Relaxed structures from a DFT study of N on C's site at the Si core of the basal 30° Shockley partial in SiC (P63mc)

They can include metastable forms and reference structures, such as a clean host or a free molecule. Learned potentials proposed many of the starting structures, and made any amorphous part.

The defect in the dipole's cell (C447NSi448, charge +1), relaxed in r2SCAN:
896
Lattice="19.1785 -20.1684 -0.681 18.2296 20.1684 0.7312 0 0 12.3107" pbc="T T T"
Si 11.869 0.266 0.047
Si 20.817 -2.2 0.133
C 15.396 -0.33 0.087
C 17.268 -17.957 0.191
Si 20.835 -17.332 0.195
C 20.885 -15.442 0.249
C 20.897 -5.353 0.242
Si 19.105 -4.729 0.229
C 19.052 -2.834 0.159
C 24.434 -2.796 0.185
Si 15.491 -2.219 0.194
Si 26.21 -2.137 0.198
C 15.548 -15.436 0.285
Si 19.113 -14.809 0.259
C 19.14 -12.913 0.291
C 24.501 -12.926 0.314
Si 15.59 -12.286 0.325
Si 20.926 -12.289 0.291
C 15.591 -10.405 0.325
C 20.931 -10.398 0.303
Si 17.37 -9.771 0.302
Si 22.714 -9.762 0.324
C 17.361 -7.88 0.285
C 22.706 -7.86 0.318
Si 15.582 -7.261 0.299
Si 20.918 -7.244 0.284
C 15.562 -5.377 0.272
Si 13.782 -4.755 0.312
Si 24.474 -4.695 0.278
C 13.742 -2.863 0.276
Si 10.25 -2.318 0.337
C 13.806 -12.906 0.364
C 10.257 -10.392 0.427
C 26.287 -10.402 0.384
Si 12.038 -9.772 0.376
C 12.033 -7.894 0.357
Si 10.253 -7.284 0.418
Si 26.285 -7.212 0.392
C 10.249 -5.415 0.422
C 26.281 -5.298 0.359
Si 28.071 -9.768 0.451
C 28.067 -7.855 0.477
Si 8.479 -4.784 0.496
Si 29.895 -4.7 0.543
C 8.486 -2.907 0.535
C 31.673 -5.349 0.596
C 29.939 -2.798 0.603
Si 8.667 0.249 0.592
C 3.22 -2.845 0.666
Si 4.998 -2.221 0.65
Si 31.753 -2.193 0.689
C 5.073 -0.327 0.749
C 31.876 -0.291 0.837
Si 3.325 0.313 0.777
Si 35.422 0.32 0.837
Si 30.139 0.34 0.909
C 3.424 2.203 0.873
Si 7.05 2.788 0.938
C 8.847 2.115 0.989
C 30.196 2.259 1.026
Si 33.741 2.843 0.961
C 7.089 4.686 0.996
Si 5.303 5.339 0.964
Si 7.112 7.861 1.04
Si 28.478 2.943 1.141
Si 10.698 5.297 1.122
Si 32.023 5.377 1.069
C 10.69 7.212 1.124
N 28.49 4.816 1.167
Si 26.688 5.426 1.244
C 26.722 7.282 1.232
Si 12.473 7.853 1.206
Si 28.487 7.917 1.173
C 12.465 9.754 1.216
Si 24.925 10.4 1.228
C 24.929 12.279 1.223
Si 12.472 12.922 1.248
C 24.999 2.254 1.316
C 12.498 4.684 1.259
C 23.187 4.752 1.323
Si 16.077 5.35 1.328
Si 21.403 5.373 1.343
C 16.054 7.246 1.284
C 21.386 7.264 1.31
Si 17.828 7.876 1.305
Si 23.152 7.899 1.285
C 17.819 9.765 1.293
C 23.15 9.776 1.266
Si 14.249 10.389 1.262
Si 19.596 10.4 1.293
C 14.253 12.291 1.282
C 19.604 12.292 1.3
Si 17.827 12.915 1.308
Si 23.158 12.909 1.27
C 17.853 14.805 1.339
C 23.174 14.791 1.301
Si 16.082 15.438 1.339
Si 21.41 15.431 1.337
Si 25.07 0.352 1.439
C 14.341 2.189 1.423
C 19.707 2.216 1.428
Si 12.524 2.786 1.354
Si 17.917 2.837 1.427
Si 23.219 2.863 1.373
C 17.867 4.726 1.359
C 16.132 17.334 1.4
Si 17.923 17.963 1.417
C 23.343 -0.296 1.527
Si 19.806 0.32 1.535
C 18.002 19.859 1.495
C 18.06 -0.322 1.575
Si 14.452 0.298 1.601
C 19.929 -17.959 1.72
Si 18.167 -17.329 1.739
C 16.394 -2.847 1.732
C 21.731 -2.822 1.695
Si 18.15 -2.21 1.686
Si 23.501 -2.182 1.689
C 12.663 -0.352 1.694
C 18.212 -15.44 1.793
Si 16.447 -14.805 1.823
Si 21.792 -14.815 1.797
C 21.818 -12.916 1.828
Si 18.253 -12.289 1.834
C 18.259 -10.402 1.84
Si 20.039 -9.767 1.838
C 14.693 -7.883 1.847
C 20.03 -7.871 1.825
Si 18.248 -7.252 1.817
C 18.225 -5.365 1.78
C 23.582 -5.332 1.819
Si 16.441 -4.739 1.793
Si 21.782 -4.718 1.775
C 27.207 -2.718 1.816
Si 12.828 -2.234 1.808
C 16.469 -12.914 1.855
Si 12.928 -12.276 1.911
Si 23.606 -12.293 1.85
C 12.924 -10.403 1.906
C 23.609 -10.395 1.869
Si 14.703 -9.772 1.867
Si 25.394 -9.76 1.914
C 25.387 -7.847 1.92
Si 12.914 -7.265 1.884
Si 23.597 -7.23 1.861
C 12.894 -5.381 1.867
Si 11.114 -4.757 1.944
Si 27.191 -4.655 1.904
Si 9.363 -9.772 1.976
C 9.363 -7.901 1.962
Si 7.589 -7.275 2.022
Si 28.966 -7.225 2.034
C 7.598 -5.401 2.045
C 11.067 -2.833 1.951
C 28.976 -5.316 2.051
Si 5.838 -4.749 2.105
Si 7.665 -2.258 2.117
Si 29.051 -2.162 2.144
Si 32.582 -4.723 2.159
C 5.876 -2.856 2.163
C 32.632 -2.823 2.227
Si 2.348 -2.209 2.216
C 7.826 -0.367 2.195
Si 34.432 -2.202 2.266
C 2.419 -0.314 2.293
Si 0.667 0.318 2.316
Si 6.025 0.288 2.277
Si 27.639 0.554 2.348
C 34.52 -0.305 2.365
Si 32.763 0.326 2.403
C 6.125 2.175 2.445
Si 4.344 2.82 2.429
C 29.274 -0.289 2.455
C 32.842 2.22 2.495
C 4.393 4.713 2.487
Si 9.781 2.728 2.62
Si 31.095 2.854 2.571
C 9.791 4.646 2.626
C 31.104 4.746 2.6
Si 8.001 5.31 2.559
C 8.008 7.222 2.585
C 27.623 2.39 2.7
Si 29.377 5.422 2.709
C 29.369 7.279 2.692
Si 9.793 7.85 2.653
C 9.787 9.756 2.68
Si 11.569 10.392 2.746
Si 25.845 2.914 2.826
C 25.844 4.789 2.793
Si 13.396 5.329 2.8
Si 24.052 5.4 2.843
C 13.376 7.231 2.76
C 24.047 7.281 2.82
Si 15.155 7.866 2.811
Si 20.493 7.885 2.847
Si 25.816 7.904 2.783
C 15.145 9.759 2.807
C 20.487 9.77 2.83
C 25.818 9.773 2.757
Si 16.925 10.394 2.829
Si 22.261 10.404 2.81
C 11.57 12.301 2.772
C 16.932 12.291 2.843
C 22.268 12.29 2.811
Si 15.153 12.915 2.831
Si 20.495 12.915 2.839
C 11.607 2.136 2.897
C 22.357 2.23 2.931
C 15.192 4.713 2.868
C 20.53 4.736 2.894
Si 18.745 5.361 2.89
C 18.723 7.255 2.85
C 15.178 14.808 2.862
C 20.517 14.801 2.87
Si 18.749 15.436 2.888
C 18.795 17.33 2.945
C 26.059 -0.238 2.989
Si 22.444 0.334 3.047
C 17.039 2.206 2.976
Si 15.239 2.824 2.95
Si 20.575 2.847 2.953
C 15.404 -0.335 3.132
C 20.7 -0.311 3.093
Si 17.149 0.31 3.089
C 19.05 -2.834 3.239
Si 20.814 -2.2 3.214
C 17.267 -17.957 3.268
Si 20.836 -17.333 3.271
C 20.886 -15.442 3.326
Si 19.113 -14.809 3.336
C 15.563 -5.377 3.346
C 20.896 -5.353 3.321
Si 19.104 -4.729 3.308
C 13.743 -2.868 3.333
C 24.451 -2.783 3.262
Si 15.492 -2.222 3.259
Si 26.238 -2.117 3.282
Si 11.792 0.255 3.295
C 15.543 -15.435 3.357
C 13.802 -12.906 3.44
C 19.139 -12.914 3.368
C 24.499 -12.923 3.391
Si 15.586 -12.287 3.4
Si 20.926 -12.289 3.369
C 15.591 -10.405 3.4
C 20.931 -10.398 3.38
Si 17.37 -9.772 3.379
Si 22.714 -9.763 3.401
C 12.033 -7.895 3.434
C 17.361 -7.88 3.36
C 22.705 -7.861 3.395
Si 15.583 -7.261 3.376
Si 20.918 -7.244 3.362
C 26.283 -5.298 3.435
Si 13.783 -4.758 3.384
Si 24.48 -4.689 3.356
C 10.258 -10.394 3.503
C 26.288 -10.402 3.462
Si 12.038 -9.774 3.453
Si 28.071 -9.768 3.528
Si 10.253 -7.286 3.486
Si 26.285 -7.212 3.469
C 10.248 -5.417 3.492
C 28.067 -7.854 3.554
Si 8.476 -4.79 3.585
Si 29.894 -4.701 3.626
C 8.474 -2.918 3.646
Si 10.229 -2.316 3.598
C 31.673 -5.35 3.675
C 3.22 -2.844 3.737
C 29.936 -2.802 3.693
Si 5 -2.221 3.72
Si 31.749 -2.19 3.774
C 5.082 -0.326 3.792
Si 3.329 0.312 3.834
Si 8.594 0.263 3.841
C 31.86 -0.294 3.933
Si 35.424 0.32 3.915
C 3.426 2.202 3.948
Si 30.105 0.346 4.008
Si 7.036 2.803 4.023
Si 33.74 2.844 4.039
Si 5.299 5.344 4.043
C 8.812 2.139 4.086
C 30.205 2.239 4.11
C 7.081 4.696 4.075
Si 32.014 5.376 4.148
Si 7.111 7.861 4.118
C 10.218 -0.507 4.16
Si 28.479 2.923 4.235
C 28.483 4.801 4.228
Si 10.7 5.297 4.197
C 10.691 7.212 4.2
C 12.504 4.688 4.33
Si 26.709 5.419 4.325
C 26.709 7.293 4.311
Si 12.473 7.852 4.283
Si 28.482 7.907 4.254
C 12.465 9.754 4.294
C 23.151 9.776 4.343
Si 14.249 10.389 4.339
Si 24.925 10.4 4.305
C 24.93 12.28 4.299
Si 12.472 12.922 4.326
Si 23.158 12.91 4.345
C 25 2.264 4.389
Si 12.537 2.796 4.426
Si 23.222 2.865 4.447
C 17.866 4.725 4.437
C 23.189 4.754 4.397
Si 16.076 5.348 4.406
Si 21.405 5.374 4.419
C 16.053 7.245 4.362
C 21.386 7.265 4.387
Si 17.828 7.876 4.383
Si 23.152 7.898 4.363
C 17.819 9.765 4.37
Si 19.596 10.399 4.371
C 14.253 12.291 4.36
C 19.604 12.292 4.378
Si 17.828 12.915 4.386
C 17.853 14.804 4.417
C 23.175 14.792 4.374
Si 16.082 15.437 4.416
Si 21.41 15.432 4.412
Si 25.112 0.369 4.499
C 14.358 2.191 4.495
C 19.705 2.215 4.507
Si 17.915 2.835 4.506
C 16.133 17.333 4.477
Si 17.923 17.963 4.495
C 23.364 -0.287 4.587
Si 19.796 0.319 4.615
C 18.002 19.859 4.574
C 18.042 -0.32 4.656
Si 14.537 0.297 4.663
C 19.932 -17.96 4.797
Si 18.167 -17.331 4.816
C 16.383 -2.843 4.811
C 21.735 -2.819 4.77
Si 18.143 -2.209 4.764
Si 23.506 -2.175 4.762
C 12.848 -0.367 4.751
C 18.211 -15.44 4.869
Si 16.443 -14.805 4.9
Si 21.789 -14.811 4.875
C 16.467 -12.913 4.932
C 21.816 -12.913 4.906
Si 18.252 -12.289 4.912
Si 23.606 -12.293 4.929
C 18.258 -10.402 4.917
C 23.609 -10.395 4.947
Si 14.708 -9.776 4.945
Si 20.038 -9.768 4.916
C 14.705 -7.895 4.925
C 20.029 -7.872 4.902
Si 18.246 -7.252 4.894
Si 23.598 -7.23 4.937
C 12.928 -5.42 4.944
C 18.222 -5.364 4.858
C 23.583 -5.333 4.893
Si 16.436 -4.737 4.871
Si 21.784 -4.716 4.852
C 27.198 -2.729 4.897
Si 12.874 -2.261 4.881
Si 12.924 -12.272 4.991
C 12.928 -10.398 4.984
Si 25.394 -9.76 4.991
C 9.366 -7.893 5.04
C 25.388 -7.846 4.997
Si 12.931 -7.285 4.961
Si 11.154 -4.837 5.018
Si 27.189 -4.659 4.982
C 11.167 -3.009 5.02
Si 9.366 -9.771 5.054
Si 7.588 -7.277 5.101
Si 28.965 -7.226 5.112
C 7.59 -5.407 5.125
C 28.974 -5.321 5.13
Si 5.829 -4.755 5.184
Si 32.584 -4.725 5.236
C 5.843 -2.87 5.243
Si 7.602 -2.251 5.199
Si 29.023 -2.151 5.223
C 32.637 -2.828 5.303
Si 2.355 -2.209 5.293
Si 34.435 -2.203 5.343
C 7.614 -0.358 5.296
C 2.437 -0.313 5.37
C 34.527 -0.307 5.44
Si 0.675 0.317 5.393
Si 5.928 0.304 5.368
C 29.162 -0.263 5.516
Si 32.776 0.327 5.472
C 6.1 2.189 5.525
Si 4.333 2.832 5.51
C 32.848 2.219 5.573
Si 31.099 2.859 5.643
C 4.386 4.721 5.565
Si 8.002 5.311 5.636
Si 9.8 2.741 5.687
C 9.797 4.653 5.702
C 31.123 4.749 5.689
C 8.008 7.223 5.663
Si 9.793 7.849 5.731
C 27.591 2.373 5.777
Si 29.375 5.423 5.763
C 13.375 7.229 5.839
C 29.376 7.295 5.776
C 9.787 9.756 5.757
C 25.817 9.778 5.836
Si 11.57 10.392 5.823
C 11.57 12.301 5.85
C 10.244 -0.516 5.9
Si 25.836 2.927 5.901
C 15.191 4.713 5.949
C 25.824 4.797 5.877
Si 13.393 5.326 5.881
Si 24.05 5.402 5.924
C 18.723 7.255 5.928
C 24.043 7.284 5.899
Si 15.154 7.865 5.889
Si 20.494 7.885 5.924
Si 25.814 7.907 5.857
C 15.144 9.758 5.885
C 20.488 9.77 5.908
Si 16.925 10.394 5.907
Si 22.262 10.404 5.888
C 16.933 12.29 5.92
C 22.27 12.291 5.889
Si 15.153 12.914 5.908
Si 20.496 12.916 5.917
C 15.18 14.807 5.94
C 20.519 14.802 5.948
C 25.948 -0.283 6.046
C 11.638 2.154 5.956
C 22.362 2.23 6.007
Si 15.236 2.823 6.031
Si 20.578 2.847 6.03
C 20.533 4.736 5.97
Si 18.747 5.361 5.967
Si 18.751 15.436 5.965
C 18.798 17.331 6.023
Si 22.457 0.335 6.114
Si 27.591 0.551 6.141
C 17.036 2.206 6.058
C 15.396 -0.33 6.243
C 20.708 -0.311 6.166
Si 11.869 0.265 6.202
Si 17.145 0.311 6.187
C 17.269 -17.958 6.347
C 19.052 -2.834 6.314
C 24.432 -2.799 6.341
Si 15.491 -2.219 6.349
Si 20.817 -2.2 6.289
Si 20.834 -17.332 6.35
C 15.549 -15.436 6.44
C 20.884 -15.442 6.404
Si 19.111 -14.809 6.414
C 19.138 -12.914 6.446
Si 20.925 -12.289 6.447
C 17.361 -7.88 6.44
Si 20.918 -7.244 6.439
C 15.562 -5.376 6.427
C 20.897 -5.353 6.398
Si 19.105 -4.729 6.385
Si 24.473 -4.697 6.434
C 13.742 -2.863 6.431
Si 26.208 -2.139 6.353
C 13.803 -12.905 6.519
C 24.501 -12.926 6.469
Si 15.585 -12.287 6.48
C 15.591 -10.405 6.48
C 20.931 -10.398 6.458
C 26.287 -10.402 6.54
Si 12.037 -9.773 6.531
Si 17.37 -9.771 6.457
Si 22.714 -9.762 6.479
C 12.033 -7.894 6.512
C 22.706 -7.86 6.473
Si 15.583 -7.26 6.454
Si 26.285 -7.212 6.547
C 26.281 -5.298 6.514
Si 13.782 -4.755 6.467
Si 10.25 -2.318 6.493
C 10.258 -10.393 6.583
Si 28.071 -9.768 6.606
C 28.067 -7.855 6.632
Si 10.254 -7.285 6.573
C 10.249 -5.415 6.577
Si 8.479 -4.785 6.651
Si 29.896 -4.701 6.699
C 8.486 -2.907 6.691
Si 8.667 0.248 6.747
C 31.673 -5.35 6.752
C 3.22 -2.845 6.821
C 29.94 -2.801 6.759
Si 4.998 -2.221 6.806
Si 31.755 -2.195 6.845
C 5.073 -0.327 6.904
Si 3.325 0.313 6.932
C 31.88 -0.298 6.992
Si 35.422 0.319 6.993
C 3.424 2.203 7.028
Si 30.144 0.34 7.066
C 8.847 2.115 7.145
Si 7.05 2.788 7.093
Si 33.741 2.843 7.116
Si 5.303 5.339 7.12
C 30.202 2.241 7.181
C 7.089 4.686 7.151
Si 32.018 5.375 7.224
Si 7.112 7.861 7.196
Si 28.482 2.967 7.297
C 28.489 4.825 7.318
Si 10.698 5.297 7.278
C 10.69 7.212 7.279
Si 28.486 7.906 7.328
C 12.498 4.684 7.414
Si 26.709 5.422 7.396
C 16.054 7.246 7.439
C 26.708 7.297 7.388
Si 12.473 7.853 7.361
Si 23.152 7.898 7.44
C 12.465 9.754 7.371
C 17.819 9.765 7.448
C 23.151 9.776 7.422
Si 14.249 10.389 7.417
Si 19.597 10.399 7.448
Si 24.925 10.401 7.383
C 14.254 12.291 7.437
C 24.93 12.28 7.379
Si 12.473 12.922 7.403
Si 23.158 12.909 7.425
C 25 2.253 7.471
Si 12.524 2.786 7.51
Si 23.222 2.864 7.527
C 17.869 4.726 7.514
C 23.185 4.753 7.478
Si 16.078 5.35 7.483
Si 21.404 5.373 7.499
C 21.385 7.264 7.465
Si 17.828 7.876 7.46
C 19.604 12.292 7.455
Si 17.828 12.915 7.464
C 17.853 14.805 7.495
C 23.174 14.791 7.456
Si 16.082 15.437 7.494
Si 21.41 15.431 7.492
Si 25.072 0.351 7.593
C 14.341 2.189 7.578
C 19.708 2.216 7.584
Si 17.918 2.837 7.583
C 16.132 17.334 7.555
Si 17.923 17.963 7.572
C 18.06 -0.322 7.731
C 23.343 -0.297 7.682
Si 19.807 0.32 7.691
C 18.002 19.859 7.65
Si 18.15 -2.21 7.842
Si 23.5 -2.183 7.845
C 12.663 -0.352 7.85
Si 14.452 0.298 7.756
C 19.929 -17.959 7.875
Si 18.167 -17.33 7.894
C 18.211 -15.44 7.949
C 18.225 -5.365 7.936
Si 16.441 -4.739 7.948
Si 21.782 -4.718 7.931
C 16.394 -2.847 7.888
C 21.73 -2.822 7.85
Si 16.445 -14.805 7.979
Si 21.792 -14.815 7.952
C 16.468 -12.914 8.01
C 21.817 -12.916 7.983
Si 18.252 -12.289 7.99
Si 23.606 -12.293 8.006
C 18.258 -10.402 7.995
C 23.609 -10.396 8.024
Si 14.704 -9.77 8.022
Si 20.039 -9.767 7.994
C 14.694 -7.882 8.002
C 20.03 -7.872 7.98
Si 12.914 -7.265 8.039
Si 18.248 -7.252 7.972
Si 23.597 -7.23 8.016
C 12.894 -5.38 8.023
C 23.582 -5.334 7.975
C 27.207 -2.72 7.971
Si 12.828 -2.234 7.963
Si 12.924 -12.273 8.069
C 12.927 -10.399 8.062
Si 9.364 -9.775 8.13
Si 25.394 -9.76 8.069
C 9.363 -7.901 8.118
C 25.387 -7.847 8.075
Si 11.114 -4.758 8.099
Si 27.191 -4.656 8.059
C 11.067 -2.833 8.106
Si 7.59 -7.276 8.178
Si 28.966 -7.225 8.189
C 7.598 -5.402 8.201
C 28.976 -5.317 8.206
Si 5.838 -4.75 8.261
Si 32.582 -4.724 8.315
C 5.876 -2.857 8.319
Si 7.665 -2.259 8.273
Si 29.052 -2.163 8.299
C 32.632 -2.825 8.383
Si 2.348 -2.209 8.371
Si 34.433 -2.203 8.421
C 7.826 -0.367 8.351
C 2.419 -0.314 8.449
Si 6.025 0.288 8.432
C 34.521 -0.306 8.521
Si 0.667 0.318 8.471
Si 27.636 0.547 8.502
C 29.274 -0.293 8.61
Si 32.764 0.326 8.556
C 6.125 2.175 8.6
Si 4.343 2.82 8.585
C 4.393 4.713 8.642
C 32.845 2.218 8.651
Si 31.095 2.858 8.719
Si 8.001 5.31 8.715
C 8.008 7.222 8.74
Si 9.781 2.728 8.775
C 9.791 4.646 8.781
C 31.122 4.748 8.771
Si 29.374 5.42 8.847
Si 9.793 7.85 8.808
C 9.787 9.756 8.835
C 27.62 2.369 8.861
C 13.376 7.231 8.916
C 29.376 7.293 8.861
Si 25.814 7.906 8.93
C 25.816 9.776 8.915
Si 11.569 10.392 8.901
C 11.57 12.301 8.928
Si 25.851 2.916 8.979
C 15.193 4.713 9.023
C 25.83 4.79 8.954
Si 13.396 5.329 8.955
Si 18.747 5.361 9.046
Si 24.054 5.398 9
C 18.723 7.255 9.006
C 24.044 7.281 8.977
Si 15.155 7.866 8.966
Si 20.493 7.885 9.002
C 15.145 9.759 8.962
C 20.487 9.77 8.986
Si 16.926 10.394 8.985
Si 22.261 10.403 8.965
C 16.933 12.291 8.998
C 22.269 12.29 8.967
Si 15.153 12.914 8.986
Si 20.495 12.915 8.995
C 15.179 14.808 9.017
C 20.517 14.801 9.026
Si 18.749 15.435 9.043
C 26.055 -0.246 9.146
C 11.607 2.136 9.052
C 17.039 2.206 9.131
C 22.359 2.23 9.086
Si 15.239 2.824 9.106
Si 20.577 2.847 9.109
C 20.532 4.736 9.051
C 18.795 17.33 9.101
C 20.7 -0.311 9.249
Si 17.15 0.31 9.244
Si 22.445 0.334 9.202
C 15.404 -0.335 9.287
C 17.268 -17.957 9.424
Si 20.836 -17.333 9.426
C 19.05 -2.834 9.395
C 24.449 -2.786 9.417
Si 15.492 -2.222 9.414
Si 20.814 -2.2 9.369
Si 26.236 -2.12 9.435
C 15.546 -15.435 9.521
C 20.886 -15.442 9.481
Si 19.113 -14.809 9.492
C 19.139 -12.914 9.523
C 24.499 -12.923 9.547
Si 20.926 -12.289 9.524
C 20.931 -10.398 9.535
Si 17.37 -9.772 9.534
C 17.361 -7.88 9.516
Si 15.583 -7.261 9.531
Si 20.918 -7.244 9.518
C 15.563 -5.377 9.502
C 20.896 -5.353 9.477
Si 13.783 -4.758 9.539
Si 19.104 -4.729 9.464
Si 24.479 -4.69 9.511
C 13.743 -2.867 9.488
Si 11.792 0.255 9.451
C 13.803 -12.906 9.599
Si 15.587 -12.287 9.556
C 15.591 -10.405 9.555
C 26.287 -10.402 9.617
Si 12.038 -9.774 9.606
Si 22.714 -9.763 9.557
C 12.033 -7.895 9.589
C 22.705 -7.862 9.551
Si 10.253 -7.286 9.641
Si 26.285 -7.212 9.624
C 10.248 -5.417 9.647
C 26.283 -5.298 9.59
C 10.258 -10.395 9.664
Si 28.071 -9.768 9.684
C 28.067 -7.855 9.709
Si 8.476 -4.79 9.74
C 31.673 -5.35 9.83
Si 29.894 -4.701 9.781
C 8.474 -2.918 9.802
C 29.936 -2.802 9.849
Si 10.229 -2.316 9.753
C 3.22 -2.844 9.893
Si 5 -2.221 9.875
Si 31.749 -2.19 9.929
C 5.082 -0.326 9.947
Si 3.329 0.312 9.989
Si 8.594 0.263 9.997
C 31.86 -0.293 10.088
Si 35.424 0.32 10.07
C 3.427 2.202 10.103
Si 30.105 0.347 10.157
C 8.812 2.139 10.241
Si 7.036 2.803 10.178
Si 33.741 2.844 10.193
C 7.081 4.696 10.23
Si 5.299 5.344 10.198
C 10.218 -0.507 10.315
C 30.205 2.24 10.264
Si 32.017 5.376 10.298
Si 7.111 7.861 10.273
Si 28.478 2.922 10.378
C 28.483 4.799 10.416
Si 10.7 5.297 10.352
C 10.691 7.212 10.356
Si 12.473 7.852 10.439
Si 28.482 7.906 10.403
C 12.465 9.754 10.449
C 25 2.263 10.546
C 12.504 4.689 10.485
Si 26.709 5.419 10.469
C 16.053 7.245 10.517
C 21.387 7.264 10.544
C 26.709 7.293 10.464
Si 17.828 7.876 10.538
Si 23.153 7.898 10.517
C 17.819 9.765 10.526
C 23.151 9.776 10.5
Si 14.249 10.389 10.495
Si 19.596 10.399 10.526
Si 24.926 10.4 10.46
C 14.253 12.291 10.515
C 19.604 12.292 10.533
C 24.93 12.28 10.456
Si 12.472 12.922 10.481
Si 17.828 12.915 10.542
Si 23.158 12.91 10.501
C 23.175 14.792 10.529
Si 12.537 2.796 10.581
Si 23.223 2.864 10.603
C 17.866 4.725 10.593
C 23.191 4.753 10.558
Si 16.076 5.348 10.562
Si 21.406 5.374 10.577
C 17.853 14.804 10.573
Si 16.082 15.437 10.572
Si 21.41 15.432 10.568
C 16.133 17.333 10.633
C 23.365 -0.288 10.743
Si 25.112 0.368 10.653
C 14.358 2.191 10.65
C 19.705 2.215 10.663
Si 17.915 2.835 10.661
Si 17.923 17.963 10.65
C 18.002 19.859 10.73
C 18.042 -0.32 10.811
Si 14.537 0.297 10.818
Si 19.796 0.319 10.77
C 21.735 -2.819 10.926
Si 18.143 -2.209 10.92
Si 23.505 -2.175 10.917
C 12.848 -0.367 10.906
C 19.932 -17.96 10.953
Si 18.168 -17.33 10.972
C 18.213 -15.44 11.026
Si 21.789 -14.811 11.031
Si 18.246 -7.252 11.05
C 18.222 -5.364 11.014
C 23.583 -5.333 11.049
Si 16.436 -4.738 11.027
Si 21.784 -4.717 11.007
C 16.383 -2.843 10.967
Si 12.874 -2.261 11.037
Si 16.447 -14.805 11.057
C 16.469 -12.913 11.088
C 21.816 -12.913 11.061
Si 12.929 -12.275 11.148
Si 18.253 -12.289 11.067
Si 23.606 -12.293 11.084
C 12.925 -10.402 11.14
C 18.258 -10.402 11.073
C 23.609 -10.395 11.103
Si 14.708 -9.778 11.1
Si 20.039 -9.767 11.071
Si 25.394 -9.759 11.147
C 14.704 -7.896 11.08
C 20.029 -7.872 11.058
Si 12.93 -7.285 11.116
Si 23.598 -7.23 11.093
C 12.928 -5.42 11.1
Si 27.189 -4.659 11.137
C 27.198 -2.728 11.053
Si 9.365 -9.768 11.207
C 9.365 -7.892 11.196
C 25.388 -7.846 11.153
Si 11.154 -4.837 11.173
C 11.168 -3.009 11.176
Si 7.588 -7.276 11.257
Si 28.965 -7.226 11.267
C 7.59 -5.406 11.281
C 28.973 -5.32 11.285
Si 5.828 -4.755 11.339
Si 32.584 -4.724 11.392
C 5.843 -2.87 11.398
Si 7.602 -2.25 11.354
Si 2.355 -2.209 11.449
Si 29.021 -2.15 11.377
C 32.637 -2.826 11.459
Si 34.435 -2.203 11.498
C 7.614 -0.358 11.451
C 2.437 -0.313 11.525
Si 0.675 0.317 11.548
Si 5.929 0.304 11.524
C 34.526 -0.306 11.596
Si 32.775 0.328 11.625
C 29.161 -0.257 11.67
C 6.1 2.189 11.68
C 32.846 2.221 11.729
Si 4.333 2.832 11.665
C 4.387 4.721 11.721
Si 9.8 2.741 11.842
Si 31.1 2.857 11.79
Si 8.002 5.311 11.791
C 8.008 7.223 11.818
C 27.593 2.393 11.936
C 9.797 4.653 11.858
C 31.113 4.747 11.858
Si 29.384 5.426 11.898
C 29.37 7.28 11.945
Si 9.793 7.849 11.886
C 9.787 9.756 11.913
C 25.843 4.795 12.04
Si 13.393 5.326 12.036
C 13.375 7.229 11.995
Si 15.154 7.865 12.044
Si 25.817 7.905 12.005
C 15.144 9.759 12.04
C 25.819 9.775 11.994
Si 11.57 10.392 11.979
Si 22.261 10.404 12.043
C 11.569 12.301 12.005
C 22.269 12.291 12.044
C 10.244 -0.515 12.055
C 11.638 2.154 12.111
Si 25.83 2.923 12.055
C 15.191 4.713 12.104
C 20.532 4.735 12.127
Si 18.746 5.361 12.123
Si 24.051 5.403 12.082
C 18.723 7.255 12.084
C 24.046 7.283 12.056
Si 20.493 7.885 12.08
C 20.487 9.77 12.063
Si 16.925 10.394 12.062
C 16.932 12.291 12.075
Si 15.153 12.914 12.064
Si 20.496 12.916 12.072
C 15.179 14.807 12.095
C 20.519 14.802 12.103
Si 18.751 15.436 12.121
C 25.952 -0.276 12.205
C 17.036 2.206 12.213
C 22.361 2.23 12.163
Si 15.235 2.823 12.186
Si 20.577 2.846 12.185
C 18.798 17.331 12.178
C 20.708 -0.311 12.321
Si 17.145 0.311 12.342
Si 22.456 0.334 12.269
Si 27.594 0.559 12.295
